NaAgSc2Se4 (P4/mmm)

NaAgSc2Se4 was derived from NaLiSc2Te4 (P4/mmm; itself a randomly generated crystal) by replacing Li by Ag, then replacing Te by Se.

Method
Our DFT code relaxed the cell in r2SCAN, with our DFT code's soft PAW datasets, plane waves to 500 eV, Gaussian smearing of 0.1 eV. A copy was also relaxed with PBE (VASP), the machine-learned potential PET-MAD-S 1.6 and PBEsol (GPAW).

Computing times, on virtual CPUs of a shared Intel Xeon (Granite Rapids) server
Method | k-points | One run
r2SCAN (our DFT code) | 6×6×6 | 1.9 min on 1 CPU
r2SCAN (VASP) | 6×6×6 | not given
PBE (VASP) | 6×6×6 | not given
PBEsol (GPAW) | 6×6×6 | not given
MS2 (VASP) | 6×6×6 | not given
PET-MAD-S 1.6 | n/a | under 1 s on 1 CPU
One run is the wall time to compute the 8-atom cell from scratch, at fixed geometry with those k-points, plus any analysis of its bands, orbitals and charges, which differs between methods.

The density of states is a broadened average over interpolated bands, and can be 20% or more from the value at the Fermi level itself.

Structure
data_NaAgSc2Se4
_symmetry_space_group_name_H-M 'P4/mmm'
_symmetry_Int_Tables_number 123
_cell_length_a 5.592
_cell_length_b 5.592
_cell_length_c 5.478
_cell_angle_alpha 90
_cell_angle_beta 90
_cell_angle_gamma 90
loop_
_atom_site_label
_atom_site_fract_x
_atom_site_fract_y
_atom_site_fract_z
Ag1 0 0 0.5
Na1 0.5 0.5 0.5
Sc1 0 0.5 0
Se1 0.5 0.5 0
Se2 0 0.5 0.5
Se3 0 0 0

Stability
At 0 K, PET-MAD-S 1.6 finds no imaginary vibration in a supercell of 64 atoms.

Properties
Property | r2SCAN | PBE | PET-MAD-S 1.6 | PBEsol
Formation energy (eV/atom) | −1.384 | −1.162 | −1.406 | −1.183
Volume per atom (Å³) | 21.42 | 21.73 | 21.53 | 20.67
Bulk modulus (GPa) | n/a | n/a | 81 | n/a
Density of states within 0.4 eV of E_F (states/eV per atom) | 0.22 | 0.25 | n/a | 0.24

It has no band gap in r2SCAN, and the states at the Fermi level are mainly Sc d and Se p.